Relaxed surfaces of Nb48InSi15 (P1)

Miller indices refer to the conventional cell with roughly a = 11.5 Å, b = 11.5 Å, c = 10.4 Å, alpha = 63.0°, beta = 117.0°, gamma = 101.9°. A slab's termination, or an adsorbate's site, needn't be the most stable one. Unless it was free, the lattice is the bulk crystal's, which may come from another functional.

A (1-10) slab (2 In, 96 Nb and 30 Si atoms), relaxed in r2SCAN with the first 48 atoms held:
128
Lattice="10.4482 0 0 0.023 14.5013 0 0 0 27.898" pbc="T T F"
Nb 6.351 7.141 11.64
Nb 1.133 7.154 11.639
Nb 4.134 14.417 11.652
Nb 9.341 14.408 11.667
Si 0.197 12.159 12.236
Si 5.08 4.893 12.28
Si 10.291 4.909 12.278
Si 5.406 12.154 12.26
Nb 8.004 11.722 12.62
Si 2.773 1.942 12.655
Si 8 1.942 12.669
Si 7.678 9.131 12.655
Si 2.463 9.174 12.665
Nb 2.491 4.578 12.798
Nb 7.718 4.564 12.783
Nb 2.756 11.813 12.783
Nb 0.133 2.444 13.035
Nb 5.354 2.442 13.025
Nb 5.107 9.685 13.014
Nb 10.335 9.701 13.018
Nb 9.074 7.056 13.249
Nb 1.427 14.33 13.245
Nb 6.617 14.356 13.199
Nb 3.853 7.077 13.258
Nb 9.085 0.262 14.641
Nb 1.393 7.43 14.64
Nb 3.842 0.185 14.659
Nb 6.61 7.406 14.656
Nb 0.136 4.81 14.897
Nb 5.359 4.823 14.895
Nb 5.01 12.04 14.89
Nb 10.448 12.057 14.851
Nb 2.488 2.71 15.127
Nb 7.708 2.703 15.13
Nb 8.011 9.768 15.106
Nb 2.749 9.942 15.124
Si 2.779 5.346 15.235
Si 8.01 5.329 15.24
In 7.71 12.501 15.225
Si 2.474 12.595 15.252
Si 5.055 2.372 15.65
Si 10.291 2.369 15.665
Si 0.186 9.599 15.662
Si 5.41 9.604 15.651
Nb 1.129 0.109 16.245
Nb 6.297 0.149 16.288
Nb 9.341 7.343 16.262
Nb 4.1 7.358 16.263
In 2.279 5.328 7.173
Nb 1.427 0.271 7.692
Nb 6.666 0.274 7.682
Nb 9.008 7.517 7.705
Nb 3.847 7.563 7.72
Si 7.551 5.383 7.806
Nb 0.254 12.214 7.826
Nb 5.476 12.228 7.836
Si 2.875 12.627 7.787
Si 8.103 12.629 7.774
Nb 5.035 4.961 7.868
Nb 10.091 4.955 7.879
Nb 2.716 2.678 8.125
Nb 7.772 10.065 8.14
Nb 7.925 2.799 8.156
Nb 2.545 10.061 8.152
Si 0.098 2.422 8.323
Si 5.327 2.413 8.324
Si 5.157 9.697 8.323
Si 10.381 9.662 8.29
Nb 4.099 0.137 8.96
Nb 9.302 0.152 8.969
Nb 1.144 7.395 8.957
Nb 6.371 7.417 8.977
Nb 1.171 4.385 10.095
Nb 6.402 4.374 10.134
Nb 4.069 11.652 10.104
Nb 9.313 11.653 10.078
Nb 3.695 5.922 10.188
Nb 8.91 5.931 10.243
Nb 1.565 13.182 10.21
Nb 6.781 13.173 10.192
Nb 1.44 1.364 10.435
Nb 6.681 1.369 10.427
Nb 3.794 8.622 10.424
Nb 9.029 8.634 10.421
Nb 3.979 2.929 10.525
Nb 9.223 2.925 10.543
Nb 1.261 10.169 10.525
Nb 6.479 10.174 10.538
Nb 3.986 4.344 17.377
Nb 9.209 4.338 17.383
Nb 1.258 11.593 17.397
Nb 1.452 5.889 17.483
Nb 6.676 5.89 17.483
Nb 6.453 11.532 17.479
Nb 3.805 13.135 17.508
Nb 9.054 13.18 17.585
Nb 3.688 1.338 17.689
Nb 8.914 1.333 17.685
Nb 1.543 8.571 17.693
Nb 6.76 8.558 17.687
Nb 1.173 2.877 17.804
Nb 6.391 2.875 17.804
Nb 4.06 10.107 17.811
Nb 9.281 10.142 17.798
Nb 9.315 7.124 18.948
Nb 4.086 7.118 18.951
Nb 1.157 14.362 18.951
Nb 6.37 14.354 18.96
Si 0.099 4.851 19.603
Si 5.325 4.853 19.603
Si 10.374 12.09 19.647
Si 5.125 12.096 19.655
Nb 2.712 4.466 19.772
Nb 7.935 4.465 19.777
Nb 2.521 11.715 19.795
Nb 7.745 11.729 19.844
Si 2.369 1.899 20.109
Si 7.594 1.893 20.105
Nb 4.995 2.301 20.063
Nb 10.218 2.302 20.065
Si 2.849 9.145 20.119
Si 8.073 9.153 20.097
Nb 0.229 9.539 20.068
Nb 5.448 9.537 20.092
Nb 1.441 6.994 20.222
Nb 6.666 7.001 20.217
Nb 3.796 14.251 20.231
Nb 9.04 14.254 20.246

A (110) slab (2 In, 96 Nb and 30 Si atoms), relaxed in r2SCAN with the first 48 atoms held:
128
Lattice="10.4482 0 0 -0.0159 14.5008 0 0 0 27.9826" pbc="T T F"
Nb 6.708 3.513 11.649
Nb 3.743 10.852 11.617
Nb 1.457 3.495 11.665
Nb 8.94 10.776 11.662
Si 2.756 1.26 12.249
Si 7.987 1.264 12.266
In 2.444 8.5 12.345
Si 7.655 8.527 12.25
Si 0.14 5.534 12.684
Si 5.379 5.51 12.679
Si 5.041 12.804 12.694
Si 10.252 12.803 12.679
Nb 0.113 0.92 12.785
Nb 5.336 0.918 12.772
Nb 5.181 8.125 12.788
Nb 10.192 8.164 12.805
Nb 7.937 6.056 13.027
Nb 2.452 13.322 13.011
Nb 7.679 13.306 13.025
Nb 2.738 5.893 13.117
Nb 3.993 3.402 13.242
Nb 9.191 3.431 13.264
Nb 6.425 10.689 13.26
Nb 1.173 10.76 13.342
Nb 3.958 11.013 14.641
Nb 1.192 3.776 14.67
Nb 6.43 3.768 14.662
Nb 9.184 11.024 14.675
Nb 2.465 1.145 14.884
Nb 7.685 1.148 14.891
Nb 7.93 8.392 14.904
Nb 5.068 6.286 15.139
Nb 2.745 8.374 15.077
Nb 5.315 13.543 15.147
Nb 0.094 13.553 15.146
Si 5.032 1.667 15.224
Si 10.268 1.683 15.227
Nb 10.289 6.282 15.155
Si 0.143 8.918 15.243
Si 5.367 8.93 15.248
Si 2.734 13.172 15.646
Si 7.961 13.186 15.647
Si 2.411 5.922 15.708
Si 7.644 5.932 15.666
Nb 3.705 3.68 16.243
Nb 8.932 3.68 16.274
Nb 1.442 10.933 16.296
Nb 6.686 10.935 16.271
Nb 4.042 3.867 7.698
Nb 9.26 3.867 7.699
Nb 1.13 11.133 7.677
Nb 6.375 11.129 7.686
Nb 2.823 1.314 7.848
Nb 8.047 1.312 7.848
Si 0.221 1.715 7.801
Si 5.447 1.714 7.805
Nb 2.349 8.571 7.812
Nb 7.589 8.557 7.834
Si 4.971 8.983 7.764
Si 10.17 8.968 7.758
Nb 0.08 6.402 8.145
Nb 5.307 6.415 8.15
Nb 5.096 13.649 8.138
Nb 10.319 13.644 8.155
Si 2.691 6.008 8.29
Si 7.921 6.011 8.319
Si 2.481 13.263 8.317
Si 7.704 13.268 8.322
Nb 1.464 3.739 8.964
Nb 6.685 3.741 8.968
Nb 3.734 11 8.953
Nb 8.939 10.991 8.958
Nb 3.785 7.982 10.011
Nb 1.424 0.734 10.112
Nb 6.654 0.744 10.116
Nb 8.987 8 10.108
Nb 1.015 9.547 10.145
Nb 4.127 2.283 10.216
Nb 9.358 2.275 10.222
Nb 6.276 9.529 10.209
Nb 4.038 4.981 10.43
Nb 9.273 4.965 10.44
Nb 1.137 12.216 10.442
Nb 6.357 12.226 10.438
Nb 1.343 6.467 10.511
Nb 6.593 6.518 10.539
Nb 3.829 13.782 10.533
Nb 9.044 13.773 10.542
Nb 3.82 0.671 17.35
Nb 9.051 0.68 17.394
Nb 1.323 7.913 17.419
Nb 6.557 7.909 17.393
Nb 1.135 2.217 17.475
Nb 6.358 2.196 17.53
Nb 4.024 9.464 17.506
Nb 9.249 9.466 17.491
Nb 1.015 4.904 17.715
Nb 6.249 4.899 17.687
Nb 4.13 12.172 17.682
Nb 9.347 12.165 17.692
Nb 3.737 6.457 17.834
Nb 8.965 6.455 17.815
Nb 1.416 13.691 17.786
Nb 6.652 13.66 17.836
Nb 3.697 3.478 18.943
Nb 8.914 3.508 18.944
Nb 1.484 10.677 18.942
Nb 6.65 10.653 18.956
Si 2.516 1.197 19.589
Si 2.675 8.414 19.636
Si 7.904 8.413 19.596
Nb 5.036 0.761 19.738
Nb 0.018 0.712 19.752
Nb 0.06 8.024 19.801
Nb 5.29 8.065 19.8
In 7.787 1.14 20.119
Si 4.919 5.524 20.103
Nb 2.324 5.867 20.086
Nb 7.551 5.893 20.085
Si 0.252 12.673 20.115
Si 5.435 12.704 20.098
Nb 8.07 12.898 20.115
Nb 2.823 13.137 20.056
Nb 1.125 3.309 20.2
Nb 6.295 3.421 20.201
Si 10.152 5.475 20.153
Nb 9.279 10.522 20.218
Nb 4.016 10.566 20.231

A (10-1) slab (2 In, 96 Nb and 30 Si atoms), relaxed in r2SCAN with the first 64 atoms held:
128
Lattice="11.4878 0 0 2.3655 11.272 0 0 0 30.9007" pbc="T T F"
Nb 10.653 4.111 11.663
Nb 9.004 8.834 11.657
Nb 6.925 0.733 11.914
Nb 2.193 3.292 11.859
Si 3.131 0.871 12.086
Nb 6.042 7.897 12.052
Nb 0.297 1.153 12.25
Nb 4.255 9.854 12.188
Si 10.206 6.644 12.34
Nb 7.895 5.517 12.415
Nb 4.743 5.068 12.527
Si 1.884 8.671 12.464
Si 6.596 3.176 12.723
Nb 1.257 5.914 12.737
Nb 11.796 10.78 12.744
Nb 9.117 2.627 13.165
Nb 7.123 10.568 13.474
Nb 4.401 2.371 13.821
Nb 3.472 7.265 13.905
Si 9.635 9.996 13.948
Nb 11.483 8.124 14.126
Si 2.848 4.498 14.211
Nb 8.344 7.694 14.212
Si 6.031 6.577 14.291
Nb 2.07 0.771 14.437
Nb 11.951 3.341 14.499
Si 10.702 1.032 14.595
Nb 10.186 5.308 14.595
Nb 7.022 1.154 14.671
Nb 2.528 9.887 14.811
Nb 7.327 4.472 14.932
Nb 5.542 9.068 15.027
Nb 1.518 6.046 15.873
Nb 11.371 10.737 15.905
Nb 4.525 5.397 16.068
Nb 9.262 2.646 16.174
In 5.545 2.868 16.283
Nb 8.402 9.816 16.307
Nb 4.234 0.43 16.408
Nb 2.604 3.086 16.479
Si 12.556 8.559 16.586
Nb 10.241 7.442 16.677
Si 4.234 10.6 16.698
Nb 7.105 6.981 16.78
Nb 0.302 1.438 16.983
Si 8.973 5.093 16.962
Nb 3.604 7.857 17.012
Nb 11.479 4.543 17.437
Nb 7.155 1.147 17.764
Si 9.653 0.658 18.191
Nb 6.829 4.394 18.246
Nb 5.835 9.195 18.162
Nb 2.352 10.041 18.375
Si 5.203 6.442 18.468
Nb 10.704 9.601 18.469
Si 8.381 8.474 18.564
Nb 4.385 2.676 18.739
Nb 2.838 5.25 18.722
Si 1.592 2.945 18.839
Nb 12.536 7.217 18.832
Nb 2.533 0.538 19.045
Nb 9.305 3.1 18.983
Nb 9.578 6.278 19.244
Nb 7.93 11.008 19.253
In 3.442 10.141 7.298
Nb 8.426 2.233 7.676
Nb 6.361 6.919 7.666
Nb 11.18 1.32 7.87
Nb 6.692 9.955 7.931
Si 7.747 4.768 8.023
Nb 3.566 6.013 7.999
Nb 11.852 10.707 8.038
Nb 5.341 3.683 8.247
Si 10.941 6.836 8.176
Nb 1.846 7.877 8.274
Si 4.315 1.274 8.373
Nb 2.409 3.083 8.472
Nb 10.247 3.92 8.565
Nb 9.465 8.988 8.635
Nb 6.816 0.788 9.022
Nb 4.79 8.591 9.322
Nb 12.528 5.303 9.626
Nb 2.105 0.558 9.663
Si 7.327 8.091 9.729
Nb 9.106 6.195 9.863
Si 11.946 2.608 10.017
Nb 5.925 5.77 9.998
Si 3.603 4.627 10.131
Nb 13.593 10.104 10.114
Nb 9.609 1.43 10.352
Nb 7.759 3.407 10.355
Si 10.77 10.41 10.376
Nb 6.94 10.527 10.492
Nb 11.655 7.971 10.555
Nb 4.859 2.448 10.727
Nb 3.199 7.124 10.838
Nb 3.897 7.968 20.092
Nb 11.366 1.397 20.195
Nb 6.937 7.14 20.344
Nb 11.642 4.569 20.437
Nb 8.453 0.434 20.546
Nb 6.612 2.42 20.567
Si 7.864 4.702 20.57
Nb 5.03 5 20.731
Si 3.487 10.469 20.766
Si 4.262 1.223 20.926
Nb 12.65 9.338 20.905
Nb 9.463 8.913 21.06
Si 11.275 7.016 21.163
Nb 2.632 3.31 21.284
Nb 6.041 9.778 21.295
Nb 2.332 6.496 21.637
Nb 9.417 3.03 21.915
Nb 9.162 6.122 22.296
Nb 2.307 0.713 22.448
Nb 8.323 11.187 22.355
Si 11.924 2.548 22.566
Nb 10.876 0.141 22.656
Nb 5.187 7.184 22.711
Si 7.613 8.234 22.74
Nb 6.731 4.463 22.878
Nb 3.501 9.097 22.915
Si 10.812 10.369 22.879
Nb 11.899 5.157 22.991
Nb 4.987 2.566 23.058
Si 3.854 4.896 23.11
Nb 7.765 1.644 23.24
Nb 12.16 8.207 23.237

A (-111) slab (2 In, 96 Nb and 30 Si atoms), relaxed in r2SCAN with the first 61 atoms held:
128
Lattice="11.4878 0 0 -2.3682 11.2748 0 0 0 30.8553" pbc="T T F"
Nb 2.371 4.257 11.632
Nb 7.062 9.796 11.831
Nb 5.507 4.638 11.91
Nb 0.809 6.951 12.047
Si 4.901 8.373 12.034
Nb 2.389 9.107 12.153
Nb 4.557 11.227 12.206
Si 0.47 2.632 12.337
Nb 10.358 4.659 12.444
Si 0.762 11.189 12.423
Nb 9.282 7.653 12.521
Nb 4.845 1.94 12.725
Si 7.823 5.443 12.691
Nb -2.071 11.252 12.744
Nb 7.803 2.869 13.16
Nb 3.668 6.48 13.453
Si 3.647 3.897 13.93
Nb 6.637 7.39 13.881
Nb -0.298 9.354 13.897
Nb 2.193 1.679 14.095
Nb 1.101 4.675 14.207
Si 8.334 9.407 14.197
Si -0.5 6.703 14.3
Nb 4.654 9.43 14.339
Nb 9.117 0.259 14.455
Si 6.596 0.953 14.578
Nb 10.653 2.366 14.583
Nb 5.971 4.712 14.715
Nb 2.033 10.871 14.695
Nb 1.865 7.647 14.938
Nb 9.106 5.072 14.984
Nb 4.743 2.347 15.872
Nb -1.905 11.001 15.871
Nb 7.895 2.726 16.136
Nb 9.422 7.878 16.075
Nb 3.196 5.049 16.29
Si 7.285 6.455 16.285
Nb 4.787 7.098 16.371
Nb 6.894 9.282 16.451
Si 2.848 0.704 16.552
Nb 1.257 2.746 16.647
In 3.177 9.347 16.69
Nb 0.165 5.733 16.757
Si 10.206 3.526 16.935
Nb 7.327 0.145 17.007
Nb 0.235 9.342 16.983
Nb 10.186 0.949 17.415
Nb 6.042 4.567 17.687
Nb 9.004 5.482 18.133
Si 6.031 2.014 18.169
Nb 2.017 7.372 18.163
Nb 3.472 2.757 18.432
Si -0.776 7.474 18.432
Si 1.884 4.768 18.541
Nb 2.157 11.174 18.452
Nb 6.936 7.468 18.643
Nb 9.11 9.581 18.711
Nb 1.518 0.473 18.812
Si 6.605 10.301 18.812
Nb 8.344 2.809 18.958
Nb 4.461 8.874 19.132
In 0.77 1.958 7.613
Nb 7.229 3.419 7.66
Nb -0.057 6.364 7.655
Nb 6.932 0.494 7.842
Si 2.556 10.151 7.787
Nb 2.989 6.774 7.912
Nb 4.682 1.809 8.033
Si 9.593 4.597 7.997
Nb -1.501 9.014 7.972
Nb 8.099 6.776 8.227
Nb 0.081 10.974 8.249
Si 5.537 7.301 8.327
Nb 6.92 9.54 8.448
Nb 9.269 2.001 8.545
Nb 2.653 3.924 8.636
Nb 5.524 4.743 8.996
Nb 1.266 8.352 9.255
Nb 11.162 0.038 9.591
Nb 4.337 9.295 9.602
Si 1.29 5.771 9.729
Nb -0.19 3.617 9.835
Si 8.372 0.064 9.984
Nb -1.266 6.624 9.978
Si 8.651 8.674 10.114
Nb 4.572 0.038 10.166
Nb 6.755 2.14 10.327
Nb 8.295 4.35 10.341
Si 4.261 2.844 10.36
Nb 2.039 1.474 10.491
Nb 3.604 6.64 10.465
Nb 6.77 7.003 10.698
Nb -0.495 9.584 10.832
Nb 9.607 1.676 11.588
Nb -0.019 3.175 19.236
Nb 4.242 5.74 19.288
Nb 0.491 9.088 20.033
Nb 7.089 0.411 20.156
Nb 0.306 5.944 20.322
Nb 10.241 0.791 20.415
Nb 5.535 3.058 20.53
Si 9.589 4.564 20.513
Nb 7.095 5.261 20.536
Nb 9.281 7.375 20.695
Si 2.829 10.023 20.77
Nb 3.604 0.79 20.91
Si 5.492 7.32 20.912
Si 1.061 1.654 21.147
Nb 2.538 3.819 21.057
Nb 2.691 7.367 21.301
Nb 7.153 9.384 21.254
Nb -1.279 10.325 21.611
Nb 8.299 2.669 21.88
Nb -0.254 3.549 22.258
Nb 4.525 5.406 22.354
Nb 4.576 9.159 22.417
Si 8.326 0.108 22.535
Nb 5.775 0.645 22.648
Si 1.491 5.505 22.727
Nb -0.027 7.678 22.671
Nb 9.136 5.597 22.834
Si 4.242 2.799 22.876
Nb 1.498 9.709 22.91
Nb 10.864 0.674 22.965
Nb 6.926 6.908 23.034
Si 8.955 8.509 23.078
Nb 2.405 1.022 23.226
Nb 6.599 3.986 23.207
